Relaxed structures: Y3ScO6

In Y3ScO6, one Sc atom in 4 (site 1 of 2) was replaced by Ge or As. All runs used one cell of 40 atoms, in which the atoms and the lattice relaxed.

Ge substituting for Sc (site 1 of 2) in Y3ScO6 (R-3), 1 in 4, spin-polarized, relaxed in HSE06:
{"group": "R-3", "cell": {"a": 9.432, "c": 21.789}, "sites": [["Ge", "3a", 0, 0, 0], ["O", "18f", 0.0276, 0.8428, 0.0598], ["O", "18f", 0.0279, 0.8422, 0.5603], ["O", "18f", 0.0281, 0.8186, 0.2983], ["O", "18f", 0.0283, 0.8184, 0.7983], ["Sc", "3b", 0, 0, 0.5], ["Sc", "6c", 0, 0, 0.2497], ["Y", "18f", 0.0412, 0.7747, 0.8977], ["Y", "18f", 0.0417, 0.7746, 0.3972]]}

Ge substituting for Sc (site 1 of 2) in Y3ScO6 (R-3), 1 in 4, spin-polarized, relaxed in PBEsol:
{"group": "R-3", "cell": {"a": 9.402, "c": 21.685}, "sites": [["Ge", "3a", 0, 0, 0], ["O", "18f", 0.0278, 0.8181, 0.2982], ["O", "18f", 0.0278, 0.8427, 0.0597], ["O", "18f", 0.028, 0.8179, 0.7983], ["O", "18f", 0.0282, 0.8421, 0.5603], ["Sc", "3b", 0, 0, 0.5], ["Sc", "6c", 0, 0, 0.2497], ["Y", "18f", 0.0413, 0.7746, 0.8977], ["Y", "18f", 0.0419, 0.7748, 0.3973]]}

Ge substituting for Sc (site 1 of 2) in Y3ScO6 (R-3), 1 in 4, spin-polarized, relaxed in r2SCAN:
{"group": "R-3", "cell": {"a": 9.457, "c": 21.794}, "sites": [["Ge", "3a", 0, 0, 0], ["O", "18f", 0.0276, 0.8185, 0.2984], ["O", "18f", 0.0277, 0.8429, 0.0595], ["O", "18f", 0.0279, 0.8182, 0.7984], ["O", "18f", 0.0281, 0.8421, 0.5602], ["Sc", "3b", 0, 0, 0.5], ["Sc", "6c", 0, 0, 0.2497], ["Y", "18f", 0.0413, 0.7747, 0.8979], ["Y", "18f", 0.0417, 0.7746, 0.3974]]}

Ge substituting for Sc (site 1 of 2) in Y3ScO6 (R-3), 1 in 4, spin-polarized, relaxed in r2SCAN+rVV10:
{"group": "R-3", "cell": {"a": 9.437, "c": 21.718}, "sites": [["Ge", "3a", 0, 0, 0], ["O", "18f", 0.0273, 0.8184, 0.2984], ["O", "18f", 0.0275, 0.8181, 0.7985], ["O", "18f", 0.0277, 0.8428, 0.0593], ["O", "18f", 0.0282, 0.842, 0.5601], ["Sc", "3b", 0, 0, 0.5], ["Sc", "6c", 0, 0, 0.2497], ["Y", "18f", 0.0414, 0.7747, 0.898], ["Y", "18f", 0.0418, 0.7746, 0.3975]]}

As substituting for Sc (site 1 of 2) in Y3ScO6 (R-3), 1 in 4, relaxed in HSE06:
{"group": "R-3", "cell": {"a": 9.439, "c": 21.894}, "sites": [["As", "3a", 0, 0, 0], ["O", "18f", 0.0273, 0.8422, 0.5602], ["O", "18f", 0.0277, 0.8179, 0.2984], ["O", "18f", 0.0278, 0.8187, 0.7982], ["O", "18f", 0.028, 0.841, 0.0619], ["Sc", "3b", 0, 0, 0.5], ["Sc", "6c", 0, 0, 0.2499], ["Y", "18f", 0.0411, 0.7741, 0.8969], ["Y", "18f", 0.0422, 0.7753, 0.3972]]}

As substituting for Sc (site 1 of 2) in Y3ScO6 (R-3), 1 in 4, relaxed in PBEsol:
{"group": "R-3", "cell": {"a": 9.41, "c": 21.779}, "sites": [["As", "3a", 0, 0, 0], ["O", "18f", 0.0274, 0.8175, 0.2983], ["O", "18f", 0.0275, 0.8183, 0.7982], ["O", "18f", 0.0276, 0.8421, 0.5602], ["O", "18f", 0.0282, 0.8406, 0.0621], ["Sc", "3b", 0, 0, 0.5], ["Sc", "6c", 0, 0, 0.2499], ["Y", "18f", 0.0412, 0.774, 0.897], ["Y", "18f", 0.0424, 0.7755, 0.3973]]}

As substituting for Sc (site 1 of 2) in Y3ScO6 (R-3), 1 in 4, relaxed in r2SCAN:
{"group": "R-3", "cell": {"a": 9.467, "c": 21.894}, "sites": [["As", "3a", 0, 0, 0], ["O", "18f", 0.0273, 0.8179, 0.2984], ["O", "18f", 0.0274, 0.8187, 0.7983], ["O", "18f", 0.0275, 0.8421, 0.5601], ["O", "18f", 0.0281, 0.8406, 0.062], ["Sc", "3b", 0, 0, 0.5], ["Sc", "6c", 0, 0, 0.2499], ["Y", "18f", 0.0412, 0.7741, 0.8971], ["Y", "18f", 0.0424, 0.7755, 0.3974]]}

As substituting for Sc (site 1 of 2) in Y3ScO6 (R-3), 1 in 4, relaxed in r2SCAN+rVV10:
{"group": "R-3", "cell": {"a": 9.447, "c": 21.82}, "sites": [["As", "3a", 0, 0, 0], ["O", "18f", 0.0269, 0.8178, 0.2985], ["O", "18f", 0.027, 0.8185, 0.7984], ["O", "18f", 0.0276, 0.842, 0.56], ["O", "18f", 0.0282, 0.8405, 0.0619], ["Sc", "3b", 0, 0, 0.5], ["Sc", "6c", 0, 0, 0.2499], ["Y", "18f", 0.0412, 0.7741, 0.8972], ["Y", "18f", 0.0425, 0.7755, 0.3975]]}
